Relaxed structures: P21/m ZrSe3(001) on Pa-3 RuTe2(110)

3 cells of ZrSe3(001) on 1 of RuTe2(110), with [1-10] along [001]; the film is strained by −1.5% and −3.3% in the plane and +2.2% along its normal. The learned potential PET-MAD placed the film on the substrate, for up to three pairs of terminations. DFT then relaxed up to 6 Å on each side of the interface, with the rest of the substrate held and the rest of the film rigid, and the same atoms of each slab alone.

The interface (20 Ru, 54 Se, 40 Te and 18 Zr atoms), relaxed in r2SCAN+rVV10:
132
Lattice="6.4169 0 0 0 9.0749 0 0 0 64" pbc="T T F"
Te 2.891 9.025 6.818
Te 5.699 1.114 7.872
Te 0.91 3.412 7.916
Ru 3.205 2.182 8.089
Ru 3.142 6.891 8.146
Te 4.08 4.56 8.957
Te 0.74 6.814 8.99
Te 2.368 1.148 10.242
Ru 0.025 4.544 10.204
Ru 6.405 9.067 10.2
Te 4.03 7.927 10.256
Te 5.598 2.277 11.3
Te 2.407 4.547 11.324
Ru 3.208 2.269 12.469
Te 5.603 5.655 12.469
Ru 3.208 6.806 12.469
Te 0.814 7.957 12.469
Te 4.022 0 13.587
Te 0.814 2.269 13.62
Ru 0 0 14.738
Te 4.022 3.386 14.738
Ru 0 4.537 14.738
Te 2.395 5.688 14.738
Te 2.395 0 15.889
Te 5.603 6.806 15.855
Te 5.603 1.118 17.006
Ru 3.208 2.269 17.006
Te 0.814 3.42 17.006
Ru 3.208 6.806 17.006
Te 4.022 4.537 18.124
Te 0.814 6.806 18.158
Ru 0 0 19.275
Te 2.395 1.151 19.275
Ru 0 4.537 19.275
Te 4.022 7.924 19.275
Te 5.603 2.269 20.393
Te 2.395 4.537 20.426
Ru 3.208 2.269 21.544
Te 5.603 5.655 21.544
Ru 3.208 6.806 21.544
Te 0.814 7.957 21.544
Te 4.022 0 22.662
Te 0.814 2.269 22.695
Te 4.013 3.4 23.813
Ru 6.415 4.548 23.806
Te 2.402 5.697 23.821
Ru 6.413 9.068 23.824
Te 5.63 6.794 24.963
Te 2.391 9.068 24.968
Te 5.56 1.119 26.051
Ru 3.157 2.283 26.09
Te 0.741 3.46 26.057
Ru 3.243 6.798 26.108
Te 3.897 4.501 27.297
Te 0.889 6.819 27.317
Ru 6.373 0.087 28.23
Ru 6.261 4.532 28.22
Te 2.466 1.122 28.339
Te 4.097 7.902 28.358
Te 6.043 2.315 29.301
Se 2.261 3.087 31.532
Se 0.085 4.711 31.458
Se 0.083 9.051 31.471
Se 4.331 1.593 31.612
Se 4.357 6.096 31.572
Se 2.205 7.659 31.564
Zr 2.18 0.831 33.123
Zr 4.352 3.874 33.125
Zr 0.062 6.882 33.122
Se 0.064 2.358 34.167
Se 2.197 5.37 34.178
Se 4.337 8.41 34.175
Se 3.264 2.352 35.147
Se 1.121 8.403 35.149
Se 5.408 5.379 35.154
Zr 5.402 0.842 36.174
Zr 1.125 3.867 36.174
Zr 3.263 6.892 36.174
Se 1.071 1.758 37.829
Se 3.21 4.782 37.829
Se 5.349 7.808 37.829
Se 5.472 2.944 37.856
Se 1.194 5.969 37.856
Se 3.333 8.994 37.856
Se 3.286 2.452 41.138
Se 5.425 5.477 41.138
Se 1.147 8.502 41.138
Se 5.553 0.621 41.166
Se 1.275 3.646 41.166
Se 3.414 6.671 41.166
Zr 1.216 1.528 42.822
Zr 3.355 4.553 42.822
Zr 5.494 7.579 42.822
Se 3.358 0.018 43.831
Se 5.497 3.043 43.831
Se 1.219 6.068 43.831
Se 0.15 0.017 44.833
Se 2.289 3.042 44.833
Se 4.428 6.067 44.833
Zr 4.428 1.531 45.844
Zr 0.15 4.556 45.844
Zr 2.289 7.581 45.844
Se 2.359 0.608 47.526
Se 0.097 2.446 47.499
Se 4.498 3.633 47.526
Se 2.236 5.471 47.499
Se 0.22 6.658 47.526
Se 4.375 8.496 47.499
Se 0.173 0.116 50.808
Se 4.579 1.31 50.836
Se 2.312 3.14 50.808
Se 0.301 4.335 50.836
Se 4.451 6.165 50.808
Se 2.44 7.36 50.836
Zr 0.242 2.217 52.492
Zr 2.381 5.242 52.492
Zr 4.52 8.267 52.492
Se 2.383 0.707 53.51
Se 4.522 3.732 53.51
Se 0.244 6.757 53.51
Se 5.59 0.706 54.49
Se 1.312 3.731 54.49
Se 3.451 6.756 54.49
Zr 3.45 2.22 55.523
Zr 5.589 5.245 55.523
Zr 1.311 8.27 55.523
Se 3.338 0.032 57.17
Se 1.423 1.391 57.166
Se 5.477 3.057 57.17
Se 3.561 4.416 57.166
Se 1.199 6.082 57.17
Se 5.7 7.441 57.166

The strained slab of P21/m ZrSe3(001) alone (54 Se and 18 Zr atoms), relaxed in r2SCAN+rVV10:
72
Lattice="6.4169 0 0 0 9.0749 0 0 0 40.32" pbc="T T F"
Se 0.117 0.013 7.341
Se 4.167 1.678 7.332
Se 2.256 3.038 7.341
Se 6.306 4.703 7.332
Se 4.395 6.063 7.341
Se 2.028 7.728 7.332
Zr 2.145 0.844 8.983
Zr 4.284 3.869 8.983
Zr 0.006 6.894 8.983
Se 0.005 2.356 9.997
Se 2.144 5.381 9.997
Se 4.283 8.406 9.997
Se 3.215 2.356 10.993
Se 5.354 5.381 10.993
Se 1.076 8.406 10.993
Zr 5.353 0.843 12.003
Zr 1.075 3.868 12.003
Zr 3.214 6.893 12.003
Se 1.021 1.759 13.658
Se 5.422 2.946 13.685
Se 3.16 4.784 13.658
Se 1.144 5.971 13.685
Se 5.299 7.809 13.658
Se 3.283 8.995 13.685
Se 5.503 0.622 16.995
Se 3.237 2.453 16.967
Se 1.225 3.647 16.995
Se 5.376 5.478 16.967
Se 3.364 6.672 16.995
Se 1.098 8.503 16.967
Zr 1.166 1.53 18.651
Zr 3.305 4.555 18.651
Zr 5.444 7.58 18.651
Se 3.308 0.019 19.66
Se 5.447 3.044 19.66
Se 1.169 6.069 19.66
Se 0.1 0.018 20.662
Se 2.239 3.043 20.662
Se 4.378 6.068 20.662
Zr 4.378 1.532 21.672
Zr 0.1 4.557 21.672
Zr 2.24 7.582 21.672
Se 0.047 2.448 23.328
Se 2.186 5.473 23.328
Se 4.325 8.498 23.328
Se 2.309 0.61 23.355
Se 4.448 3.634 23.355
Se 0.17 6.659 23.355
Se 0.123 0.117 26.637
Se 2.262 3.142 26.637
Se 4.401 6.167 26.637
Se 4.529 1.311 26.665
Se 0.251 4.336 26.665
Se 2.39 7.361 26.665
Zr 0.192 2.219 28.32
Zr 2.331 5.244 28.32
Zr 4.47 8.269 28.32
Se 2.334 0.708 29.339
Se 4.473 3.733 29.339
Se 0.195 6.758 29.339
Se 5.54 0.707 30.319
Se 1.263 3.732 30.319
Se 3.402 6.757 30.319
Zr 3.4 2.221 31.351
Zr 5.539 5.246 31.351
Zr 1.262 8.271 31.351
Se 3.288 0.033 32.999
Se 1.373 1.392 32.995
Se 5.427 3.058 32.999
Se 3.512 4.417 32.995
Se 1.149 6.083 32.999
Se 5.651 7.442 32.995
